Relaxed crystal structures

Mg47Zn6RuN36 (P-6), relaxed in r2SCAN:
{"group": "P-6", "cell": {"a": 10.251, "c": 12.256}, "sites": [["Ru", "1a", 0, 0, 0], ["Mg", "1c", "1/3", "2/3", 0], ["Mg", "1e", "2/3", "1/3", 0], ["Mg", "1b", 0, 0, 0.5], ["Mg", "1d", "1/3", "2/3", 0.5], ["Mg", "1f", "2/3", "1/3", 0.5], ["Mg", "3j", 0.3324, -0.002, 0], ["Mg", "3k", 0.3343, -0.0003, 0.5], ["Zn", "3j", 0.6659, 0.003, 0], ["Zn", "3k", 0.6662, -0.0006, 0.5], ["N", "3j", 0.1062, 0.8875, 0], ["N", "3j", 0.4418, 0.5525, 0], ["N", "3j", 0.7789, 0.2211, 0], ["N", "3k", 0.8857, 0.1122, 0.5], ["N", "3k", 0.2203, 0.7769, 0.5], ["N", "3k", 0.5534, 0.4431, 0.5], ["Mg", "6l", 0.1019, 0.8932, 0.1728], ["Mg", "6l", 0.4422, 0.5521, 0.1711], ["Mg", "6l", 0.7779, 0.2198, 0.1711], ["Mg", "6l", 0.8849, 0.1105, 0.3335], ["Mg", "6l", 0.2182, 0.7779, 0.3285], ["Mg", "6l", 0.5521, 0.4423, 0.3296], ["N", "2g", 0, 0, 0.2716], ["N", "2h", "1/3", "2/3", 0.2491], ["N", "2i", "2/3", "1/3", 0.2493], ["N", "6l", 0.333, 0.0002, 0.2485], ["N", "6l", 0.6681, 0.0008, 0.2488]]}

Mg47Zn6SnN36 (Cm), relaxed in r2SCAN:
{"group": "Cm", "cell": {"a": 17.787, "b": 10.342, "c": 12.251, "beta": 89.73}, "sites": [["Sn", "2a", 0.1204, 0, 0.1632], ["Mg", "2a", 0.4424, 0, 0.1716], ["Mg", "2a", 0.7777, 0, 0.1685], ["Mg", "4b", 0.115, 0.3351, 0.1732], ["Mg", "4b", 0.4449, 0.3344, 0.1685], ["Mg", "4b", 0.7747, 0.3355, 0.1716], ["Zn", "2a", -0.0068, 0, -0.0083], ["Zn", "2a", 0.332, 0, 0.0026], ["Zn", "2a", 0.6664, 0, 0.0013], ["Mg", "4b", 0, 0.3341, 0.0038], ["Mg", "4b", 0.3317, 0.3317, -0.0005], ["Mg", "4b", 0.6645, 0.3355, -0.0174], ["N", "2a", 0.1024, 0, 0.982], ["N", "2a", 0.4429, 0, 0.0012], ["N", "2a", 0.777, 0, -0.0011], ["N", "4b", 0.1121, 0.334, 0.002], ["N", "4b", 0.4435, 0.3323, -0.0012], ["N", "4b", 0.7763, 0.3356, 0], ["N", "2a", 1.0042, 0, 0.2453], ["N", "2a", 0.3328, 0, 0.2504], ["N", "2a", 0.6686, 0, 0.2492], ["N", "4b", 0.0001, 0.333, 0.2487], ["N", "4b", 0.3349, 0.3355, 0.249], ["N", "4b", 0.6687, 0.3194, 0.2784], ["Mg", "2a", 0.8901, 0, 0.3306], ["Mg", "2a", 0.2276, 0, 0.3353], ["Mg", "2a", 0.5584, 0, 0.3298], ["Mg", "4b", 0.8874, 0.3344, 0.3297], ["Mg", "4b", 0.225, 0.3455, 0.335], ["Mg", "4b", 0.5537, 0.3318, 0.332], ["Zn", "2a", 0.002, 0, 0.5041], ["Zn", "2a", 0.3333, 0, 0.5019], ["Zn", "2a", 0.6672, 0, 0.506], ["Mg", "4b", 0.0001, 0.3343, 0.5002], ["Mg", "4b", 0.3348, 0.3336, 0.5056], ["Mg", "4b", 0.6677, 0.3304, 0.4858], ["N", "2a", 0.8912, 0, 0.4994], ["N", "2a", 0.2227, 0, 0.5025], ["N", "2a", 0.5569, 0, 0.4999], ["N", "4b", 0.8884, 0.3354, 0.5], ["N", "4b", 0.2232, 0.337, 0.5045], ["N", "4b", 0.5549, 0.3335, 0.5006], ["Mg", "2a", 0.891, 0, 0.6703], ["Mg", "2a", 0.2226, 0, 0.6693], ["Mg", "2a", 0.5565, 0, 0.67], ["Mg", "4b", 0.8887, 0.3374, 0.6699], ["Mg", "4b", 0.2208, 0.3326, 0.6721], ["Mg", "4b", 0.5561, 0.3318, 0.6683], ["N", "2a", -0.001, 0, 0.7445], ["N", "2a", 0.3336, 0, 0.7495], ["N", "2a", 0.6659, 0, 0.7508], ["N", "4b", 0, 0.3347, 0.7492], ["N", "4b", 0.3336, 0.3323, 0.749], ["N", "4b", 0.6662, 0.3324, 0.7564], ["Mg", "2a", 0.1059, 0, 0.8193], ["Mg", "2a", 0.4427, 0, 0.8312], ["Mg", "2a", 0.7761, 0, 0.829], ["Mg", "4b", 0.1102, 0.3391, 0.8303], ["Mg", "4b", 0.4451, 0.333, 0.8279], ["Mg", "4b", 0.78, 0.3369, 0.829]]}

Mg47Zn6OsN36 (P-6), relaxed in r2SCAN:
{"group": "P-6", "cell": {"a": 10.251, "c": 12.266}, "sites": [["Os", "1a", 0, 0, 0], ["Mg", "1c", "1/3", "2/3", 0], ["Mg", "1e", "2/3", "1/3", 0], ["Mg", "1b", 0, 0, 0.5], ["Mg", "1d", "1/3", "2/3", 0.5], ["Mg", "1f", "2/3", "1/3", 0.5], ["Mg", "3j", 0.3325, -0.0023, 0], ["Mg", "3k", 0.3343, -0.0003, 0.5], ["Zn", "3j", 0.6654, 0.0033, 0], ["Zn", "3k", 0.6661, -0.0006, 0.5], ["N", "3j", 0.1063, 0.8873, 0], ["N", "3j", 0.4416, 0.5526, 0], ["N", "3j", 0.7792, 0.2213, 0], ["N", "3k", 0.8856, 0.1123, 0.5], ["N", "3k", 0.2203, 0.7769, 0.5], ["N", "3k", 0.5534, 0.4431, 0.5], ["Mg", "6l", 0.1017, 0.8935, 0.1733], ["Mg", "6l", 0.4421, 0.5521, 0.1712], ["Mg", "6l", 0.7781, 0.2198, 0.1711], ["Mg", "6l", 0.8848, 0.1106, 0.3338], ["Mg", "6l", 0.2182, 0.7779, 0.3286], ["Mg", "6l", 0.5521, 0.4422, 0.3296], ["N", "2g", 0, 0, 0.2732], ["N", "2h", "1/3", "2/3", 0.2492], ["N", "2i", "2/3", "1/3", 0.2491], ["N", "6l", 0.3331, 0.0002, 0.2486], ["N", "6l", 0.6682, 0.0008, 0.2489]]}

Mg63Zn8GeN48 (P3), relaxed in r2SCAN:
{"group": "P3", "cell": {"a": 11.84, "c": 12.266}, "sites": [["Ge", "1a", 0, 0, 0.028], ["Mg", "3d", 0.5005, 0, -0.007], ["Mg", "3d", 0.1646, 0.3304, 0.0067], ["Mg", "1c", "2/3", "1/3", 0.0068], ["Zn", "3d", 0.3301, 0.1653, -0.0018], ["Zn", "1b", "1/3", "2/3", -0.0002], ["Mg", "1a", 0, 0, 0.48], ["Mg", "3d", 0.4999, 0.0001, 0.4937], ["Mg", "3d", 0.1671, 0.3343, 0.5105], ["Mg", "1c", "2/3", "1/3", 0.5058], ["Zn", "3d", 0.3341, 0.1669, 0.5021], ["Zn", "1b", "1/3", "2/3", 0.4997], ["N", "3d", 0.1586, 0.001, 0.9922], ["N", "3d", 0.669, 0.0012, -0.0004], ["N", "3d", 0.1674, 0.4996, 0], ["N", "3d", 0.6702, 0.5043, 0.0002], ["N", "3d", 0.3334, 0.0013, 0.5004], ["N", "3d", 0.8306, 0.0014, 0.5029], ["N", "3d", 0.3338, 0.502, 0.4999], ["N", "3d", 0.8331, 0.5007, 0.4999], ["Mg", "3d", 0.158, 0.0034, 0.1787], ["Mg", "3d", 0.6681, 0.0039, 0.1701], ["Mg", "3d", 0.1671, 0.5032, 0.1701], ["Mg", "3d", 0.6683, 0.5055, 0.1703], ["Mg", "3d", 0.1632, -0.0002, 0.825], ["Mg", "3d", 0.6711, 0.0001, 0.8286], ["Mg", "3d", 0.1703, 0.4993, 0.8298], ["Mg", "3d", 0.6714, 0.5019, 0.8298], ["Mg", "3d", 0.329, 0.0004, 0.3302], ["Mg", "3d", 0.8257, 0.0008, 0.3364], ["Mg", "3d", 0.3302, 0.5006, 0.3298], ["Mg", "3d", 0.8304, 0.5005, 0.3296], ["Mg", "3d", 0.3364, 0.0043, 0.671], ["Mg", "3d", 0.838, 0.0047, 0.6675], ["Mg", "3d", 0.3376, 0.5049, 0.6705], ["Mg", "3d", 0.8366, 0.5036, 0.6704], ["N", "1a", 0, 0, 0.2944], ["N", "3d", 0.4998, -0.0001, 0.2536], ["N", "3d", 0.1662, 0.332, 0.2442], ["N", "1c", "2/3", "1/3", 0.245], ["N", "3d", 0.3321, 0.1663, 0.2494], ["N", "1b", "1/3", "2/3", 0.2495], ["N", "1a", 0, 0, 0.7459], ["N", "3d", 0.4998, 0.0001, 0.7548], ["N", "3d", 0.1668, 0.3332, 0.7448], ["N", "1c", "2/3", "1/3", 0.7476], ["N", "3d", 0.3328, 0.1665, 0.7501], ["N", "1b", "1/3", "2/3", 0.751]]}

Mg63Zn8SiN48 (P3), relaxed in r2SCAN:
{"group": "P3", "cell": {"a": 11.816, "c": 12.278}, "sites": [["Si", "1a", 0, 0, 0.0225], ["Mg", "3d", 0.5003, -0.0001, -0.0076], ["Mg", "3d", 0.1619, 0.3263, 0.0084], ["Mg", "1c", "2/3", "1/3", 0.0083], ["Zn", "3d", 0.3265, 0.1631, -0.0016], ["Zn", "1b", "1/3", "2/3", 0], ["Mg", "1a", 0, 0, 0.4805], ["Mg", "3d", 0.4996, 0.0001, 0.4922], ["Mg", "3d", 0.1673, 0.3347, 0.5115], ["Mg", "1c", "2/3", "1/3", 0.5065], ["Zn", "3d", 0.3344, 0.167, 0.5021], ["Zn", "1b", "1/3", "2/3", 0.4996], ["N", "3d", 0.148, 0.0009, 0.9922], ["N", "3d", 0.6692, 0.0011, -0.0003], ["N", "3d", 0.1673, 0.4977, 0.0001], ["N", "3d", 0.6718, 0.5063, 0.0004], ["N", "3d", 0.3331, 0.0013, 0.5003], ["N", "3d", 0.8302, 0.0013, 0.5032], ["N", "3d", 0.3341, 0.5022, 0.4999], ["N", "3d", 0.8332, 0.5006, 0.4998], ["Mg", "3d", 0.1524, 0.0038, 0.1797], ["Mg", "3d", 0.668, 0.004, 0.17], ["Mg", "3d", 0.1669, 0.5026, 0.1699], ["Mg", "3d", 0.6689, 0.5068, 0.1703], ["Mg", "3d", 0.162, -0.0005, 0.8241], ["Mg", "3d", 0.6711, -0.0003, 0.829], ["Mg", "3d", 0.1707, 0.4984, 0.8301], ["Mg", "3d", 0.6722, 0.5022, 0.8301], ["Mg", "3d", 0.3272, 0.0001, 0.3297], ["Mg", "3d", 0.8245, 0.0005, 0.3374], ["Mg", "3d", 0.3302, 0.5007, 0.3296], ["Mg", "3d", 0.8301, 0.5002, 0.3294], ["Mg", "3d", 0.3368, 0.0045, 0.671], ["Mg", "3d", 0.8378, 0.0049, 0.6673], ["Mg", "3d", 0.3386, 0.5054, 0.6706], ["Mg", "3d", 0.8372, 0.5036, 0.6705], ["N", "1a", 0, 0, 0.2972], ["N", "3d", 0.4994, -0.0002, 0.254], ["N", "3d", 0.166, 0.3311, 0.2432], ["N", "1c", "2/3", "1/3", 0.2437], ["N", "3d", 0.3313, 0.1662, 0.2493], ["N", "1b", "1/3", "2/3", 0.2491], ["N", "1a", 0, 0, 0.7444], ["N", "3d", 0.4996, 0, 0.7556], ["N", "3d", 0.1667, 0.3329, 0.7445], ["N", "1c", "2/3", "1/3", 0.7476], ["N", "3d", 0.3325, 0.1664, 0.7506], ["N", "1b", "1/3", "2/3", 0.7514]]}

Mg63Zn8SnN48 (P1), relaxed in r2SCAN:
{"group": "P1", "cell": {"a": 11.877, "b": 11.877, "c": 13.636, "alpha": 102.58, "beta": 64.18, "gamma": 120}, "sites": [["Sn", "1a", 0.9887, 0, 0.0237], ["Mg", "1a", 0.5054, 0, 0.9911], ["Mg", "1a", 0.0023, 0.5008, 0.9949], ["Mg", "1a", 0.5015, 0.4992, 0.9949], ["Mg", "1a", 0.1652, 0.3355, 0.0046], ["Mg", "1a", 0.6622, 0.8319, 0.0049], ["Mg", "1a", 0.1654, 0.8325, 0.0049], ["Mg", "1a", 0.6639, 0.3336, 0.0056], ["Zn", "1a", 0.3373, 0.169, 0.9976], ["Zn", "1a", 0.8324, 0.1672, 0.9976], ["Zn", "1a", 0.834, 0.6639, 0.9976], ["Zn", "1a", 0.3333, 0.6665, -0.0001], ["N", "1a", 0.1798, 0.0016, 0.9878], ["N", "1a", 0.0042, 0.1717, 0.9888], ["N", "1a", 0.8341, 0.8266, 0.9886], ["N", "1a", 0.6696, 0.0011, -0.0001], ["N", "1a", 0.9989, 0.6679, -0.0003], ["N", "1a", 0.332, 0.331, -0.0002], ["N", "1a", 0.1675, 0.502, 0.0001], ["N", "1a", 0.4979, 0.6657, -0.0001], ["N", "1a", 0.3339, 0.8319, 0.0003], ["N", "1a", 0.6673, 0.5015, 0.0002], ["N", "1a", 0.4986, 0.1666, 0.0004], ["N", "1a", 0.8336, 0.3324, 0.0001], ["Mg", "1a", 0.0751, 0.0027, 0.1802], ["Mg", "1a", 0.9074, 0.1623, 0.1797], ["Mg", "1a", 0.748, 0.835, 0.1797], ["Mg", "1a", 0.5837, 0.0037, 0.1699], ["Mg", "1a", 0.9111, 0.6655, 0.1705], ["Mg", "1a", 0.2491, 0.3307, 0.1706], ["Mg", "1a", 0.0822, 0.5042, 0.1705], ["Mg", "1a", 0.4106, 0.6636, 0.1705], ["Mg", "1a", 0.2525, 0.8331, 0.1699], ["Mg", "1a", 0.5821, 0.5037, 0.1706], ["Mg", "1a", 0.4112, 0.1631, 0.17], ["Mg", "1a", 0.7507, 0.3323, 0.1706], ["Mg", "1a", 0.257, -0.0001, 0.8216], ["Mg", "1a", 0.0891, 0.1675, 0.8226], ["Mg", "1a", 0.9215, 0.8328, 0.8225], ["Mg", "1a", 0.7569, 0.0005, 0.8295], ["Mg", "1a", 0.0851, 0.6697, 0.8286], ["Mg", "1a", 0.4159, 0.3299, 0.8287], ["Mg", "1a", 0.2548, 0.5004, 0.8295], ["Mg", "1a", 0.5847, 0.6693, 0.829], ["Mg", "1a", 0.4145, 0.8289, 0.8303], ["Mg", "1a", 0.7551, 0.5013, 0.8294], ["Mg", "1a", 0.5838, 0.1701, 0.8303], ["Mg", "1a", 0.9165, 0.3298, 0.829], ["N", "1a", 0.8525, 0, 0.2952], ["N", "1a", 0.3747, -0.0001, 0.2518], ["N", "1a", 0.8735, 0.5006, 0.253], ["N", "1a", 0.3729, 0.4995, 0.253], ["N", "1a", 0.0432, 0.333, 0.2463], ["N", "1a", 0.5442, 0.8334, 0.2457], ["N", "1a", 0.0437, 0.8335, 0.2458], ["N", "1a", 0.5435, 0.3334, 0.2462], ["N", "1a", 0.208, 0.1663, 0.2502], ["N", "1a", 0.7086, 0.1667, 0.2501], ["N", "1a", 0.7081, 0.6669, 0.2502], ["N", "1a", 0.2083, 0.6667, 0.25], ["N", "1a", 0.1297, 0.0001, 0.7416], ["N", "1a", 0.62, 0, 0.7602], ["N", "1a", 0.123, 0.4996, 0.7534], ["N", "1a", 0.6233, 0.5003, 0.7533], ["N", "1a", 0.2952, 0.3338, 0.7446], ["N", "1a", 0.7948, 0.8341, 0.7444], ["N", "1a", 0.2938, 0.8317, 0.7442], ["N", "1a", 0.7925, 0.3338, 0.7477], ["N", "1a", 0.4596, 0.1679, 0.749], ["N", "1a", 0.9587, 0.1663, 0.7492], ["N", "1a", 0.9592, 0.6663, 0.7486], ["N", "1a", 0.4572, 0.6663, 0.7511], ["Mg", "1a", 0.1675, 0.0007, 0.3311], ["Mg", "1a", 0.8334, 0.331, 0.3312], ["Mg", "1a", 0.5033, 0.6683, 0.3312], ["Mg", "1a", 0.6586, 0.0014, 0.3366], ["Mg", "1a", 0.83, 0.8256, 0.337], ["Mg", "1a", 0.0059, 0.1728, 0.337], ["Mg", "1a", 0.1651, 0.5006, 0.33], ["Mg", "1a", 0.3348, 0.8307, 0.3298], ["Mg", "1a", 0.0058, 0.6703, 0.3298], ["Mg", "1a", 0.6656, 0.5011, 0.3298], ["Mg", "1a", 0.3341, 0.3293, 0.3296], ["Mg", "1a", 0.5045, 0.1683, 0.3296], ["Mg", "1a", 0.7603, 0, 0.4796], ["Mg", "1a", 0.2508, 0, 0.5], ["Mg", "1a", 0.7525, 0.5007, 0.4948], ["Mg", "1a", 0.2518, 0.4994, 0.4948], ["Mg", "1a", 0.9118, 0.3334, 0.5092], ["Mg", "1a", 0.4121, 0.833, 0.5097], ["Mg", "1a", 0.9118, 0.8332, 0.5095], ["Mg", "1a", 0.4146, 0.3337, 0.5042], ["Zn", "1a", 0.082, 0.1666, 0.5022], ["Zn", "1a", 0.5829, 0.1671, 0.5023], ["Zn", "1a", 0.5816, 0.6667, 0.5028], ["Zn", "1a", 0.0837, 0.6663, 0.4987], ["N", "1a", 0.0839, 0.0013, 0.4991], ["N", "1a", 0.7485, 0.3329, 0.5007], ["N", "1a", 0.4171, 0.6657, 0.5005], ["N", "1a", 0.5795, 0.0017, 0.5049], ["N", "1a", 0.7454, 0.8301, 0.5053], ["N", "1a", 0.9169, 0.1683, 0.5054], ["N", "1a", 0.0829, 0.5013, 0.4999], ["N", "1a", 0.2495, 0.831, 0.4983], ["N", "1a", 0.9185, 0.6668, 0.4996], ["N", "1a", 0.5834, 0.5016, 0.4996], ["N", "1a", 0.2489, 0.3319, 0.4994], ["N", "1a", 0.4198, 0.1676, 0.4981], ["Mg", "1a", 0.0008, 0.0047, 0.6676], ["Mg", "1a", 0.661, 0.3329, 0.6707], ["Mg", "1a", 0.3322, 0.663, 0.6705], ["Mg", "1a", 0.5051, 0.0041, 0.6707], ["Mg", "1a", 0.6603, 0.8349, 0.6714], ["Mg", "1a", 0.8292, 0.1614, 0.6715], ["Mg", "1a", 0.0008, 0.5037, 0.6702], ["Mg", "1a", 0.1617, 0.8292, 0.667], ["Mg", "1a", 0.8321, 0.6627, 0.6695], ["Mg", "1a", 0.5008, 0.5039, 0.6698], ["Mg", "1a", 0.1616, 0.333, 0.6692], ["Mg", "1a", 0.3374, 0.1668, 0.6668]]}

Mg63Zn8GeN48 (Cm), relaxed in r2SCAN:
{"group": "Cm", "cell": {"a": 11.856, "b": 20.699, "c": 12.169, "beta": 89.65}, "sites": [["Ge", "2a", 0.1639, 0, 0.1518], ["Mg", "2a", 0.6631, 0, 0.1703], ["Mg", "4b", 0.4168, 0.2516, 0.1705], ["Mg", "4b", 0.9173, 0.0836, 0.1678], ["Mg", "4b", 0.4109, 0.0841, 0.1753], ["Mg", "4b", 0.1747, 0.168, 0.1748], ["Mg", "4b", 0.6691, 0.1675, 0.1706], ["Mg", "2a", 0.1581, 0, 0.8248], ["Mg", "2a", 0.6638, 0, 0.8298], ["Mg", "4b", 0.4141, 0.2494, 0.8304], ["Mg", "4b", 0.9173, 0.084, 0.8267], ["Mg", "4b", 0.4205, 0.0814, 0.8312], ["Mg", "4b", 0.1659, 0.1694, 0.8313], ["Mg", "4b", 0.666, 0.168, 0.8297], ["Mg", "2a", 0.8331, 0, 0.3283], ["Mg", "2a", 0.3307, 0, 0.3274], ["Mg", "4b", 0.5887, 0.2493, 0.3304], ["Mg", "4b", 0.0856, 0.0827, 0.3275], ["Mg", "4b", 0.5802, 0.0825, 0.3297], ["Mg", "4b", 0.8331, 0.1666, 0.3299], ["Mg", "4b", 0.3399, 0.1753, 0.3358], ["Mg", "2a", 0.8365, 0, 0.6694], ["Mg", "2a", 0.3328, 0, 0.6691], ["Mg", "4b", 0.5854, 0.2505, 0.6708], ["Mg", "4b", 0.0861, 0.0834, 0.668], ["Mg", "4b", 0.583, 0.0812, 0.6702], ["Mg", "4b", 0.8323, 0.1683, 0.6702], ["Mg", "4b", 0.3313, 0.1662, 0.673], ["Zn", "2a", -0.0165, 0, -0.0081], ["Zn", "2a", 0.4974, 0, 0.0066], ["Zn", "4b", 0.2496, 0.2504, 0.0013], ["Mg", "4b", 0.0009, 0.1672, 0.0023], ["Mg", "4b", 0.4981, 0.1661, 0.0047], ["Mg", "4b", 0.2477, 0.0831, -0.0127], ["Mg", "4b", 0.7473, 0.0836, -0.0019], ["Zn", "2a", 0.0034, 0, 0.5017], ["Zn", "2a", 0.4975, 0, 0.4987], ["Zn", "4b", 0.2514, 0.2507, 0.5039], ["Mg", "4b", 0.0014, 0.1664, 0.4989], ["Mg", "4b", 0.5029, 0.1666, 0.5066], ["Mg", "4b", 0.2538, 0.0858, 0.4813], ["Mg", "4b", 0.7509, 0.0829, 0.4997], ["N", "2a", 0.1516, 0, -0.0058], ["N", "2a", 0.6639, 0, 0], ["N", "4b", 0.4155, 0.25, 0.0004], ["N", "4b", 0.9152, 0.0844, -0.0024], ["N", "4b", 0.4144, 0.0823, 0.003], ["N", "4b", 0.1686, 0.1672, 0.003], ["N", "4b", 0.6662, 0.1676, 0], ["N", "2a", 0.8369, 0, 0.4978], ["N", "2a", 0.3326, 0, 0.5002], ["N", "4b", 0.586, 0.2502, 0.5006], ["N", "4b", 0.0841, 0.0827, 0.4987], ["N", "4b", 0.5829, 0.082, 0.5], ["N", "4b", 0.8332, 0.1667, 0.5001], ["N", "4b", 0.3357, 0.1695, 0.5057], ["N", "2a", 0.0072, 0, 0.2364], ["N", "2a", 0.4975, 0, 0.249], ["N", "4b", 0.2531, 0.2527, 0.2502], ["N", "4b", 0.0016, 0.1657, 0.2488], ["N", "4b", 0.5028, 0.1684, 0.2485], ["N", "4b", 0.2575, 0.0936, 0.279], ["N", "4b", 0.7513, 0.0824, 0.2497], ["N", "2a", -0.0008, 0, 0.7469], ["N", "2a", 0.5, 0, 0.7501], ["N", "4b", 0.2493, 0.2499, 0.7513], ["N", "4b", 0.0003, 0.1673, 0.7496], ["N", "4b", 0.5002, 0.166, 0.7493], ["N", "4b", 0.2487, 0.0832, 0.7609], ["N", "4b", 0.75, 0.0834, 0.7497]]}
